Relaxed structures from a DFT study of an adlayer of OH on Al-terminated Al3Ti(110)

They can include metastable forms and reference structures, such as a clean host or a free molecule. Learned potentials proposed many of the starting structures, and made any amorphous part.

A slab (Al66H21O21Ti18), relaxed in rev-vdW-DF2 with the first 48 atoms held:
126
Lattice="10.842 0 0 -2.7105 12.9145 0 0 0 25" pbc="T T F"
Al 1.355 2.152 6
Al 4.066 2.152 6
Al 6.776 2.152 6
Al 9.487 2.152 6
Al -1.355 6.457 6
Al 1.355 6.457 6
Al 4.066 6.457 6
Al 6.776 6.457 6
Al -1.355 10.762 6
Al 1.355 10.762 6
Al 4.066 10.762 6
Al 6.776 10.762 6
Al 0 0 7.355
Ti 2.711 0 7.355
Al 5.421 0 7.355
Ti 8.132 0 7.355
Ti 0 4.305 7.355
Al 2.71 4.305 7.355
Ti 5.421 4.305 7.355
Al 8.132 4.305 7.355
Al 0 8.61 7.355
Ti 2.711 8.61 7.355
Al 5.421 8.61 7.355
Ti 8.131 8.61 7.355
Al 1.355 2.152 8.71
Al 4.066 2.152 8.71
Al 6.776 2.152 8.71
Al 9.487 2.152 8.71
Al -1.355 6.457 8.71
Al 1.355 6.457 8.71
Al 4.066 6.457 8.71
Al 6.776 6.457 8.71
Al -1.355 10.762 8.71
Al 1.355 10.762 8.71
Al 4.066 10.762 8.71
Al 6.776 10.762 8.71
Ti 0 0 10.066
Al 2.711 0 10.066
Ti 5.421 0 10.066
Al 8.132 0 10.066
Al 0 4.305 10.066
Ti 2.71 4.305 10.066
Al 5.421 4.305 10.066
Ti 8.132 4.305 10.066
Ti 0 8.61 10.066
Al 2.711 8.61 10.066
Ti 5.421 8.61 10.066
Al 8.131 8.61 10.066
Al 1.375 2.14 11.409
Al 4.043 6.451 11.411
Al 6.768 6.468 11.445
Al 6.759 10.783 11.379
Al 9.48 2.145 11.477
Al 4.083 2.154 11.522
Al 6.763 2.187 11.511
Al 1.364 6.415 11.538
Al -1.353 6.485 11.518
Al 1.296 10.738 11.474
Al -1.381 10.767 11.461
Al 4.041 10.797 11.457
Ti 2.623 8.643 12.61
Al 0.072 0.035 12.746
Ti 8.012 0.008 12.663
Ti -0.012 4.226 12.665
Ti 5.408 4.336 12.71
Al 8.182 4.432 12.736
Al 5.49 8.731 12.704
Ti 8.117 8.663 12.723
Ti -0.024 12.881 12.664
Al 2.707 4.201 12.833
Al -0.032 8.614 12.849
Al 2.635 12.833 12.816
Al 3.933 6.466 14.055
Al 6.969 6.638 14.149
O 4.136 8.435 14.069
O 6.858 12.476 14.088
Al 1.201 2.204 14.19
Al 6.475 2.001 14.298
Al -1.253 10.808 14.266
Al 6.914 10.491 14.351
O 5.863 3.848 14.675
H 9.806 0.104 14.89
Al 9.57 3.135 14.875
H 4.345 8.899 14.915
Al 1.351 7.568 14.981
Al 4.219 11.858 15.019
Al 1.051 11.971 15.023
Al 4.045 3.26 15.184
O 5.399 6.52 15.183
Al 9.071 7.747 15.227
O 8 2.242 15.305
H 6.479 4.248 15.319
O 2.651 6.366 15.351
O -0.188 1.68 15.488
O 2.489 2.294 15.518
O 5.4 10.444 15.485
O -0.183 6.804 15.567
O -0.015 10.62 15.623
O 8.189 10.932 15.594
O 2.647 11.15 15.563
O 5.194 1.869 15.667
O 7.974 6.27 15.681
H -0.301 5.852 15.843
H 8.009 1.418 15.899
H 8.521 5.456 15.892
H 2.48 10.221 15.92
H 2.711 1.418 15.978
H 2.901 5.646 16.013
H 5.341 5.977 15.995
H 0.401 9.82 16.043
H 4.753 1.096 16.112
O 9.708 4.341 16.241
H 8.431 10.182 16.233
O 1.73 8.791 16.292
H 0.111 1.587 16.412
H 5.668 10.604 16.413
O 4.793 12.859 16.438
O 3.526 0.139 16.501
O 3.937 4.463 16.545
O 8.921 8.736 16.727
H 6.833 0.151 17.108
H 9.627 4.051 17.166
H 1.845 8.432 17.188
H 0.555 12.553 17.291
H 3.598 4.077 17.368
H 8.6 8.256 17.505

A slab (Al66H21O21Ti18), relaxed in rev-vdW-DF2 with the first 48 atoms held:
126
Lattice="10.842 0 0 -2.7105 12.9145 0 0 0 25" pbc="T T F"
Al 1.355 2.152 6
Al 4.066 2.152 6
Al 6.776 2.152 6
Al 9.487 2.152 6
Al -1.355 6.457 6
Al 1.355 6.457 6
Al 4.066 6.457 6
Al 6.776 6.457 6
Al -1.355 10.762 6
Al 1.355 10.762 6
Al 4.066 10.762 6
Al 6.776 10.762 6
Al 0 0 7.355
Ti 2.711 0 7.355
Al 5.421 0 7.355
Ti 8.132 0 7.355
Ti 0 4.305 7.355
Al 2.71 4.305 7.355
Ti 5.421 4.305 7.355
Al 8.132 4.305 7.355
Al 0 8.61 7.355
Ti 2.711 8.61 7.355
Al 5.421 8.61 7.355
Ti 8.131 8.61 7.355
Al 1.355 2.152 8.71
Al 4.066 2.152 8.71
Al 6.776 2.152 8.71
Al 9.487 2.152 8.71
Al -1.355 6.457 8.71
Al 1.355 6.457 8.71
Al 4.066 6.457 8.71
Al 6.776 6.457 8.71
Al -1.355 10.762 8.71
Al 1.355 10.762 8.71
Al 4.066 10.762 8.71
Al 6.776 10.762 8.71
Ti 0 0 10.066
Al 2.711 0 10.066
Ti 5.421 0 10.066
Al 8.132 0 10.066
Al 0 4.305 10.066
Ti 2.71 4.305 10.066
Al 5.421 4.305 10.066
Ti 8.132 4.305 10.066
Ti 0 8.61 10.066
Al 2.711 8.61 10.066
Ti 5.421 8.61 10.066
Al 8.131 8.61 10.066
Al 6.85 10.798 11.341
Al 1.351 2.136 11.397
Al -1.347 6.47 11.427
Al 4.037 6.453 11.389
Al 6.783 6.49 11.411
Al -1.303 10.737 11.424
Al 4.013 10.809 11.425
Al 4.079 2.176 11.49
Al 9.478 2.198 11.486
Al 1.368 6.442 11.466
Al 1.347 10.756 11.545
Al 6.784 2.17 11.554
Ti 2.705 8.591 12.641
Ti 5.476 12.888 12.619
Al 2.664 4.282 12.735
Ti 8.115 8.682 12.716
Ti 2.759 0.035 12.787
Ti -0.042 4.349 12.797
Ti 5.376 4.378 12.787
Al 0.026 8.601 12.777
Al -2.563 12.818 12.768
Al 5.507 0.077 12.894
Al 8.114 4.44 12.866
Al 5.454 9.376 13.045
Al 1.143 2.176 14.034
O 6.939 12.657 14.044
Al 3.861 6.365 14.054
Al -1.086 10.774 14.131
Al 9.274 6.7 14.21
O 4.101 8.286 14.223
Al 6.623 7.248 14.309
O 5.502 5.901 14.571
O 2.765 1.597 14.72
Al 6.619 2.918 14.744
O 0.035 5.813 14.699
Al 3.949 3.029 14.832
Al 1.284 7.159 14.798
Al 4.446 11.592 14.788
H 9.826 0.221 14.882
O 8.33 9.8 14.885
Al 1.301 11.684 14.941
Al 9.629 3.037 15.011
H 3.926 8.738 15.08
O 8.111 2.096 15.34
H 8.721 8.972 15.354
H 2.934 0.955 15.489
H -0.22 5.22 15.524
O 2.758 6.317 15.493
Al 6.586 9.96 15.544
O 2.875 10.775 15.467
O 0.055 1.724 15.554
O 0.06 10.465 15.576
H 6.125 5.094 15.67
H 7.956 1.134 15.764
O 5.296 2.135 15.78
H 2.8 5.374 15.922
O 9.046 7.432 15.917
H 0.346 9.556 15.92
O 6.465 8.142 15.996
H 5.104 1.234 16.148
O 3.197 3.945 16.215
O 6.696 4.379 16.17
O 4.867 12.689 16.182
O 0.831 8.066 16.314
O 1.174 12.867 16.347
O 9.907 4.183 16.383
H -0.956 7.53 16.424
H 2.932 10.734 16.442
H 0.391 1.829 16.464
H 7.261 7.842 16.5
H 9.108 4.612 16.739
H 5.557 12.273 16.755
H 6.173 4.074 16.934
O 6.776 10.915 17.023
H 3.317 3.633 17.125
H 1.429 7.91 17.062
H 0.794 12.496 17.159
H 7.603 10.908 17.529

A slab (Al66H21O21Ti18), relaxed in rev-vdW-DF2 with the first 48 atoms held:
126
Lattice="10.842 0 0 -2.7105 12.9145 0 0 0 25" pbc="T T F"
Al 1.355 2.152 6
Al 4.066 2.152 6
Al 6.776 2.152 6
Al 9.487 2.152 6
Al -1.355 6.457 6
Al 1.355 6.457 6
Al 4.066 6.457 6
Al 6.776 6.457 6
Al -1.355 10.762 6
Al 1.355 10.762 6
Al 4.066 10.762 6
Al 6.776 10.762 6
Al 0 0 7.355
Ti 2.711 0 7.355
Al 5.421 0 7.355
Ti 8.132 0 7.355
Ti 0 4.305 7.355
Al 2.71 4.305 7.355
Ti 5.421 4.305 7.355
Al 8.132 4.305 7.355
Al 0 8.61 7.355
Ti 2.711 8.61 7.355
Al 5.421 8.61 7.355
Ti 8.131 8.61 7.355
Al 1.355 2.152 8.71
Al 4.066 2.152 8.71
Al 6.776 2.152 8.71
Al 9.487 2.152 8.71
Al -1.355 6.457 8.71
Al 1.355 6.457 8.71
Al 4.066 6.457 8.71
Al 6.776 6.457 8.71
Al -1.355 10.762 8.71
Al 1.355 10.762 8.71
Al 4.066 10.762 8.71
Al 6.776 10.762 8.71
Ti 0 0 10.066
Al 2.711 0 10.066
Ti 5.421 0 10.066
Al 8.132 0 10.066
Al 0 4.305 10.066
Ti 2.71 4.305 10.066
Al 5.421 4.305 10.066
Ti 8.132 4.305 10.066
Ti 0 8.61 10.066
Al 2.711 8.61 10.066
Ti 5.421 8.61 10.066
Al 8.131 8.61 10.066
Al 1.353 2.14 11.359
Al 6.779 2.187 11.429
Al 4.04 6.423 11.371
Al 9.468 6.472 11.411
Al 1.333 10.744 11.375
Al 6.754 10.778 11.438
Al 4.085 2.11 11.525
Al 9.457 2.181 11.463
Al 1.31 6.405 11.481
Al 6.769 6.455 11.471
Al -1.364 10.781 11.479
Al 4.058 10.742 11.556
Al 2.602 4.108 12.617
Ti 8.143 8.677 12.604
Al 0.005 0.046 12.666
Ti 8.159 0.071 12.693
Ti 5.435 4.321 12.714
Al 5.288 8.425 12.72
Al -0.035 8.606 12.734
Ti -0.087 4.264 12.788
Al 8.103 4.374 12.819
Ti 2.65 8.508 12.821
Al 2.631 12.818 12.751
Ti 0.055 12.89 12.805
Al 1.479 10.647 14.023
O 6.59 0.473 14.115
O 3.662 4.647 14.091
Al 3.851 6.575 14.145
Al 9.145 6.605 14.081
Al 6.59 10.738 14.117
O 1.034 0.703 14.154
Al 1.144 6.538 14.222
O 6.534 8.825 14.15
Al 6.423 2.426 14.334
O 9.191 0.572 14.502
Al 9.393 2.438 14.467
Al 1.124 2.721 14.549
Al -1.44 9.915 14.703
O -0.182 11.273 14.698
H 0.829 0.161 14.947
H 3.504 4.12 14.908
H 6.787 8.181 14.861
H 3.925 12.814 14.915
O 0.993 4.733 15.001
Al 3.79 1.133 15.127
Al 6.374 5.371 15.136
Al 3.694 9.578 15.111
H 8.74 0.337 15.339
O 5.135 10.894 15.314
O 7.731 6.663 15.429
O -0.341 6.8 15.384
O 7.943 10.958 15.39
O 7.891 2.52 15.516
O 2.632 2.551 15.636
O 4.911 6.414 15.649
H -0.005 11.787 15.553
H 0.292 4.939 15.654
O 2.313 10.691 15.726
O 5.281 1.996 15.768
H -0.478 7.709 15.83
O -0.143 2.344 15.928
H 7.654 3.25 16.157
H 4.848 7.272 16.184
H 5.37 10.715 16.249
H 8.082 6.767 16.336
O -1.018 9.131 16.303
H 2.142 11.441 16.341
H 5.303 2.74 16.407
H 7.803 10.846 16.352
O 0.725 12.875 16.495
H 2.435 2.675 16.587
O 4.321 8.779 16.643
H -0.278 2.943 16.683
O 6.568 4.405 16.685
H -0.31 9.555 16.815
H 3.633 8.589 17.301
H 3.168 0.246 17.384
H 6.472 4.864 17.535

A slab (Al66H24O24Ti18), relaxed in rev-vdW-DF2 with the first 48 atoms held:
132
Lattice="10.842 0 0 -2.7105 12.9145 0 0 0 25" pbc="T T F"
Al 1.355 2.152 6
Al 4.066 2.152 6
Al 6.776 2.152 6
Al 9.487 2.152 6
Al -1.355 6.457 6
Al 1.355 6.457 6
Al 4.066 6.457 6
Al 6.776 6.457 6
Al -1.355 10.762 6
Al 1.355 10.762 6
Al 4.066 10.762 6
Al 6.776 10.762 6
Al 0 0 7.355
Ti 2.711 0 7.355
Al 5.421 0 7.355
Ti 8.132 0 7.355
Ti 0 4.305 7.355
Al 2.71 4.305 7.355
Ti 5.421 4.305 7.355
Al 8.132 4.305 7.355
Al 0 8.61 7.355
Ti 2.711 8.61 7.355
Al 5.421 8.61 7.355
Ti 8.131 8.61 7.355
Al 1.355 2.152 8.71
Al 4.066 2.152 8.71
Al 6.776 2.152 8.71
Al 9.487 2.152 8.71
Al -1.355 6.457 8.71
Al 1.355 6.457 8.71
Al 4.066 6.457 8.71
Al 6.776 6.457 8.71
Al -1.355 10.762 8.71
Al 1.355 10.762 8.71
Al 4.066 10.762 8.71
Al 6.776 10.762 8.71
Ti 0 0 10.066
Al 2.711 0 10.066
Ti 5.421 0 10.066
Al 8.132 0 10.066
Al 0 4.305 10.066
Ti 2.71 4.305 10.066
Al 5.421 4.305 10.066
Ti 8.132 4.305 10.066
Ti 0 8.61 10.066
Al 2.711 8.61 10.066
Ti 5.421 8.61 10.066
Al 8.131 8.61 10.066
Al 1.348 2.161 11.337
Al 4.045 6.45 11.394
Al 9.469 6.452 11.441
Al 4.095 2.179 11.46
Al 9.46 2.182 11.523
Al 1.382 6.484 11.471
Al 6.763 6.458 11.476
Al -1.361 10.775 11.547
Al 1.335 10.806 11.511
Al 4.059 10.8 11.493
Al 6.819 10.803 11.465
Al 6.781 2.146 11.575
Ti 2.667 0.092 12.728
Al 0.038 0.157 12.668
Al 2.675 4.271 12.705
Ti 8.139 8.534 12.662
Ti 2.682 8.66 12.664
Ti 5.384 4.333 12.765
Ti -0.024 4.422 12.796
Al 0.024 8.673 12.823
Al 5.523 8.844 12.769
Ti 5.445 12.859 12.771
Al 5.45 0.036 12.856
Al 8.12 4.403 12.866
Al 1.139 2.241 13.971
Al 3.862 6.313 14.031
O 4.191 8.206 14.127
H 7.257 9.802 14.38
Al -1.425 6.991 14.507
O 2.788 1.567 14.551
O 0.104 5.864 14.583
Al -1.548 11.384 14.575
O 5.547 5.946 14.675
Al 1.149 11.528 14.718
O 5.806 12.599 14.699
Al 3.974 2.995 14.78
Al 6.787 7.357 14.835
Al 6.64 2.954 14.861
Al 9.675 3.179 15.042
H 4.122 8.649 14.999
O 7.838 10.33 15.009
Al 4.152 11.633 14.993
Al 1.308 7.406 15.087
O 2.652 10.579 15.066
H 8.349 1.165 15.15
H 2.928 0.91 15.324
O 8.209 2.142 15.418
H -0.079 5.283 15.406
H 5.737 5.302 15.43
O 2.706 6.204 15.423
O -0.203 10.526 15.486
O 0.293 2.067 15.671
O 8.135 6.404 15.729
H -0.269 9.559 15.729
H 2.493 9.765 15.733
O 5.276 2.031 15.784
H 2.695 5.247 15.801
O 5.311 10.465 15.763
H 4.867 1.113 15.925
O -0.393 7.899 15.899
Al 6.8 11.595 15.886
H 0.39 0.444 15.976
H 7.768 5.495 15.964
O -2.353 12.369 15.967
H 5.471 9.512 16.083
O 1.123 12.797 16.085
O 3.07 3.783 16.167
O 6.726 4.261 16.199
O 5.966 8.084 16.296
O 2.123 8.53 16.34
H 0.74 2.6 16.365
O -0.787 4.266 16.441
H 6.458 0.587 16.683
O 3.946 12.544 16.71
H -0.545 7.707 16.842
H 2.854 8.095 16.811
H 9.361 4.771 16.889
H 3.482 3.697 17.042
H 0.907 12.455 16.969
H 6.558 3.932 17.098
H 6.476 8.029 17.119
H 4.862 12.431 17.217
O 6.28 12.079 17.546
H 6.841 12.714 18.015

A slab (Al66H24O24Ti18), relaxed in rev-vdW-DF2 with the first 48 atoms held:
132
Lattice="10.842 0 0 -2.7105 12.9145 0 0 0 25" pbc="T T F"
Al 1.355 2.152 6
Al 4.066 2.152 6
Al 6.776 2.152 6
Al 9.487 2.152 6
Al -1.355 6.457 6
Al 1.355 6.457 6
Al 4.066 6.457 6
Al 6.776 6.457 6
Al -1.355 10.762 6
Al 1.355 10.762 6
Al 4.066 10.762 6
Al 6.776 10.762 6
Al 0 0 7.355
Ti 2.711 0 7.355
Al 5.421 0 7.355
Ti 8.132 0 7.355
Ti 0 4.305 7.355
Al 2.71 4.305 7.355
Ti 5.421 4.305 7.355
Al 8.132 4.305 7.355
Al 0 8.61 7.355
Ti 2.711 8.61 7.355
Al 5.421 8.61 7.355
Ti 8.131 8.61 7.355
Al 1.355 2.152 8.71
Al 4.066 2.152 8.71
Al 6.776 2.152 8.71
Al 9.487 2.152 8.71
Al -1.355 6.457 8.71
Al 1.355 6.457 8.71
Al 4.066 6.457 8.71
Al 6.776 6.457 8.71
Al -1.355 10.762 8.71
Al 1.355 10.762 8.71
Al 4.066 10.762 8.71
Al 6.776 10.762 8.71
Ti 0 0 10.066
Al 2.711 0 10.066
Ti 5.421 0 10.066
Al 8.132 0 10.066
Al 0 4.305 10.066
Ti 2.71 4.305 10.066
Al 5.421 4.305 10.066
Ti 8.132 4.305 10.066
Ti 0 8.61 10.066
Al 2.711 8.61 10.066
Ti 5.421 8.61 10.066
Al 8.131 8.61 10.066
Al 1.348 2.15 11.383
Al 6.75 2.148 11.404
Al 9.418 2.214 11.441
Al 9.484 6.466 11.405
Al 1.336 10.757 11.396
Al 6.792 10.823 11.425
Al 4.071 2.091 11.488
Al 4.02 6.41 11.467
Al 6.756 6.456 11.489
Al 4.074 10.748 11.482
Al -1.385 10.771 11.466
Al 1.347 6.444 11.567
Al 5.367 8.586 12.633
Al 2.616 12.783 12.613
Ti 8.123 0.008 12.688
Al 10.671 0.257 12.733
Ti 0.051 4.232 12.687
Ti 5.425 4.3 12.696
Ti 2.786 8.636 12.722
Ti 8.181 8.609 12.673
Al -0.08 8.676 12.684
Ti -0.055 12.877 12.747
Al 2.677 4.064 12.761
Al 7.99 4.347 12.765
O 1.049 0.052 14.067
O 6.42 0.31 14.096
Al 6.655 2.262 14.139
O 9.31 4.765 14.094
O 1.141 9.047 14.11
O 6.539 9.017 14.05
Al 9.191 6.712 14.237
Al 6.383 10.939 14.211
Al 3.742 1.917 14.322
Al 4.022 6.796 14.318
Al 1.023 11.037 14.384
H 4.092 4.316 14.487
H -1.936 12.209 14.642
O 4.743 5.094 14.672
Al 1.217 5.636 14.753
H 6.335 8.404 14.828
O 3.474 0.028 14.908
Al 0.868 2.903 14.896
H 9.227 4.275 14.939
H 0.947 8.431 14.859
H 3.525 12.678 14.893
Al -1.758 9.547 15.117
Al 9.142 0.885 15.204
Al 3.72 9.623 15.197
Al 6.492 5.447 15.254
O -0.073 6.883 15.335
O 5.228 2.212 15.399
O 7.896 10.974 15.373
H 2.69 0.092 15.494
O 7.96 2.273 15.464
O 2.655 6.447 15.55
O 2.507 11.022 15.523
O 5.567 7.142 15.559
O 2.453 2.271 15.694
O 8.1 6.289 15.716
O -0.272 10.562 15.692
O 5.223 10.555 15.654
O -0.227 1.779 15.923
H 5.337 2.951 16.049
O 0.789 4.389 16.106
H 7.663 2.799 16.244
H 2.649 7.207 16.204
H 7.618 11.334 16.246
H 2.789 2.912 16.345
H -0.329 6.898 16.28
H 8.084 7.121 16.272
H 5.295 11.33 16.282
H 5.186 7.416 16.42
H 2.363 11.386 16.422
H 0.272 1.255 16.576
H 0.043 10.303 16.579
O 6.413 4.302 16.663
O 3.38 8.639 16.711
O 8.802 8.641 16.683
O 6.165 12.743 16.7
H 0.944 4.45 17.069
H 8.4 9.12 17.427
H 8.723 0.291 17.542
H 6.8 4.616 17.496
H 3.333 9.07 17.582

A slab (Al66H27O27Ti18), relaxed in rev-vdW-DF2 with the first 48 atoms held:
138
Lattice="10.842 0 0 -2.7105 12.9145 0 0 0 25" pbc="T T F"
Al 1.355 2.152 6
Al 4.066 2.152 6
Al 6.776 2.152 6
Al 9.487 2.152 6
Al -1.355 6.457 6
Al 1.355 6.457 6
Al 4.066 6.457 6
Al 6.776 6.457 6
Al -1.355 10.762 6
Al 1.355 10.762 6
Al 4.066 10.762 6
Al 6.776 10.762 6
Al 0 0 7.355
Ti 2.711 0 7.355
Al 5.421 0 7.355
Ti 8.132 0 7.355
Ti 0 4.305 7.355
Al 2.71 4.305 7.355
Ti 5.421 4.305 7.355
Al 8.132 4.305 7.355
Al 0 8.61 7.355
Ti 2.711 8.61 7.355
Al 5.421 8.61 7.355
Ti 8.131 8.61 7.355
Al 1.355 2.152 8.71
Al 4.066 2.152 8.71
Al 6.776 2.152 8.71
Al 9.487 2.152 8.71
Al -1.355 6.457 8.71
Al 1.355 6.457 8.71
Al 4.066 6.457 8.71
Al 6.776 6.457 8.71
Al -1.355 10.762 8.71
Al 1.355 10.762 8.71
Al 4.066 10.762 8.71
Al 6.776 10.762 8.71
Ti 0 0 10.066
Al 2.711 0 10.066
Ti 5.421 0 10.066
Al 8.132 0 10.066
Al 0 4.305 10.066
Ti 2.71 4.305 10.066
Al 5.421 4.305 10.066
Ti 8.132 4.305 10.066
Ti 0 8.61 10.066
Al 2.711 8.61 10.066
Ti 5.421 8.61 10.066
Al 8.131 8.61 10.066
Al 1.378 2.17 11.387
Al -1.357 6.486 11.399
Al 4.088 6.514 11.409
Al -1.311 10.763 11.402
Al 6.849 10.82 11.362
Al 6.783 2.14 11.501
Al 4.091 2.183 11.482
Al 9.467 2.163 11.529
Al 1.348 6.481 11.484
Al 6.804 6.497 11.468
Al 3.989 10.798 11.451
Al 1.35 10.746 11.577
Ti -0.095 4.36 12.607
Ti 5.413 12.863 12.573
Al 2.724 4.426 12.731
Ti 2.731 8.54 12.695
Ti 8.128 8.731 12.703
Ti 2.77 0.086 12.762
Al 8.102 4.321 12.815
Ti 5.397 4.429 12.832
Al 0 8.609 12.816
Al 5.444 0.114 12.881
Al 5.506 9.229 12.897
Al 0.138 0.396 13.135
O 1.368 3.905 14.129
Al 9.208 6.568 14.069
Al -1.154 10.918 14.054
O 6.673 12.443 14.235
O 5.29 5.92 14.455
Al 6.564 7.212 14.484
O 2.764 1.598 14.624
Al 9.692 2.827 14.589
Al 4.071 2.935 14.597
H 1.169 4.739 14.623
H 9.135 0.363 14.696
O 0.092 1.488 14.731
Al 4.125 11.636 14.708
O 3.08 8.32 14.768
O 5.362 10.234 14.772
O 8.104 10.202 14.826
Al 6.699 3.152 15.029
O -0.08 6.066 14.99
Al 1.291 7.375 14.953
H 2.927 9.273 15.011
Al 1.161 11.741 15.074
H 3.159 0.97 15.317
O 8.185 2.02 15.301
H 5.237 5.453 15.315
H 5.223 9.376 15.298
H 8.39 9.482 15.425
O 7.975 6.479 15.455
Al 1.409 2.503 15.619
O -0.149 10.591 15.588
O 2.73 10.837 15.618
Al 6.751 11.199 15.722
H -0.076 0.411 15.809
O 5.302 2.193 15.784
H -0.237 5.524 15.8
O 2.493 6.276 15.828
H 7.713 5.604 15.933
H 0.138 9.633 15.941
H 8.08 1.301 15.973
H 2.576 5.297 16.001
O 5.602 8.013 15.957
O -0.19 3.553 16.133
O 2.896 3.663 16.085
H 5.032 1.336 16.227
O 5.118 12.299 16.211
O 0.671 8.358 16.332
O 3.914 0.052 16.417
O 7.081 4.264 16.42
Al 3.9 7.325 16.366
H 2.845 10.345 16.48
O 7.869 12.546 16.469
H 6.079 8.599 16.626
H 3.349 3.611 16.945
H 3.137 0.229 16.989
H -0.583 3.312 16.99
H 6.32 4.473 16.992
H 1.376 8.506 17
O 1.524 1.473 17.136
O 6.655 10.092 17.149
H 4.782 12.055 17.091
H -2.276 12.669 17.144
O 4.554 5.977 17.379
O 3.252 8.7 17.372
H 7.333 10.131 17.838
H 5.34 6.229 17.888
H 1.688 1.95 17.962
H 3.479 8.688 18.313

A slab (Al66H27O27Ti18), relaxed in rev-vdW-DF2 with the first 48 atoms held:
138
Lattice="10.842 0 0 -2.7105 12.9145 0 0 0 25" pbc="T T F"
Al 1.355 2.152 6
Al 4.066 2.152 6
Al 6.776 2.152 6
Al 9.487 2.152 6
Al -1.355 6.457 6
Al 1.355 6.457 6
Al 4.066 6.457 6
Al 6.776 6.457 6
Al -1.355 10.762 6
Al 1.355 10.762 6
Al 4.066 10.762 6
Al 6.776 10.762 6
Al 0 0 7.355
Ti 2.711 0 7.355
Al 5.421 0 7.355
Ti 8.132 0 7.355
Ti 0 4.305 7.355
Al 2.71 4.305 7.355
Ti 5.421 4.305 7.355
Al 8.132 4.305 7.355
Al 0 8.61 7.355
Ti 2.711 8.61 7.355
Al 5.421 8.61 7.355
Ti 8.131 8.61 7.355
Al 1.355 2.152 8.71
Al 4.066 2.152 8.71
Al 6.776 2.152 8.71
Al 9.487 2.152 8.71
Al -1.355 6.457 8.71
Al 1.355 6.457 8.71
Al 4.066 6.457 8.71
Al 6.776 6.457 8.71
Al -1.355 10.762 8.71
Al 1.355 10.762 8.71
Al 4.066 10.762 8.71
Al 6.776 10.762 8.71
Ti 0 0 10.066
Al 2.711 0 10.066
Ti 5.421 0 10.066
Al 8.132 0 10.066
Al 0 4.305 10.066
Ti 2.71 4.305 10.066
Al 5.421 4.305 10.066
Ti 8.132 4.305 10.066
Ti 0 8.61 10.066
Al 2.711 8.61 10.066
Ti 5.421 8.61 10.066
Al 8.131 8.61 10.066
Al 6.79 2.149 11.42
Al 1.328 6.503 11.444
Al 4.056 10.84 11.442
Al 6.805 10.78 11.406
Al 1.384 2.167 11.454
Al 4.098 2.163 11.49
Al 9.492 2.203 11.469
Al -1.351 6.46 11.472
Al 4.088 6.496 11.472
Al 6.782 6.475 11.489
Al -1.334 10.778 11.494
Al 1.376 10.779 11.485
Ti 8.156 0.035 12.601
Ti 5.435 4.325 12.622
Ti 2.669 8.611 12.628
Ti -0.013 4.301 12.653
Ti 8.12 8.611 12.658
Ti 2.808 0.025 12.767
Al 0.163 0.06 12.781
Al 8.137 4.44 12.819
Al 2.793 4.539 12.828
Al 5.5 0.088 12.863
Al -0.002 8.86 12.883
Al 5.477 8.897 12.854
Al 6.621 2.399 14.136
O 4.041 8.803 14.126
O 1.471 4.376 14.22
H 4.791 6.247 14.213
Al 9.419 6.752 14.234
O 6.958 12.789 14.151
H 9.438 0.776 14.492
H 1.023 5.25 14.535
H 3.663 9.629 14.565
Al 4.247 3.4 14.912
Al 6.854 7.446 14.883
H 8.451 9.6 14.914
Al 4.464 11.843 14.878
O 8.215 1.976 15.034
O 2.842 2.157 14.97
Al 9.388 3.37 14.988
O 5.316 6.436 15.036
Al 1.24 7.728 15.04
Al -1.098 11.796 14.97
O 0.104 6.356 15.116
O 5.791 10.612 15.054
O 8.432 10.565 15.144
Al 1.584 11.931 15.168
O 0.062 2.455 15.42
H 5.653 9.717 15.443
H 3.18 1.399 15.516
O 3.068 10.955 15.493
H 0.064 1.489 15.633
H 2.743 5.858 15.632
O 8.217 6.514 15.643
O 2.744 6.845 15.632
O 5.621 2.467 15.715
H 8.129 1.317 15.795
O 0.208 11.078 16.04
Al 7.094 11.548 15.991
Al 1.671 3.178 16.077
H 8.301 5.647 16.147
H 5.266 1.617 16.162
O -2.276 12.722 16.227
O 3.278 4.198 16.284
H 0.447 5.41 16.347
H 0.326 10.111 16.322
O 5.473 12.713 16.341
O 4.413 0.365 16.401
Al 4.358 7.391 16.375
O 6.008 8.283 16.383
H 3.403 9.814 16.548
O 8.915 4.165 16.568
O 0.864 8.637 16.594
H 0.817 0.364 16.958
H 8.214 3.683 17.039
O 0.67 4.612 16.951
H 3.647 4.806 16.997
H 6.358 8.995 16.998
O 3.46 8.936 17.083
H -0.245 4.307 17.2
H 0.261 8.125 17.16
H 2.479 8.74 17.194
H 5.151 12.483 17.233
H 4.032 0.154 17.27
O 1.623 1.992 17.445
O 6.861 10.619 17.515
O 4.296 6.221 17.709
H 7.585 10.606 18.157
H 2.105 2.185 18.26
H 5.034 6.146 18.328
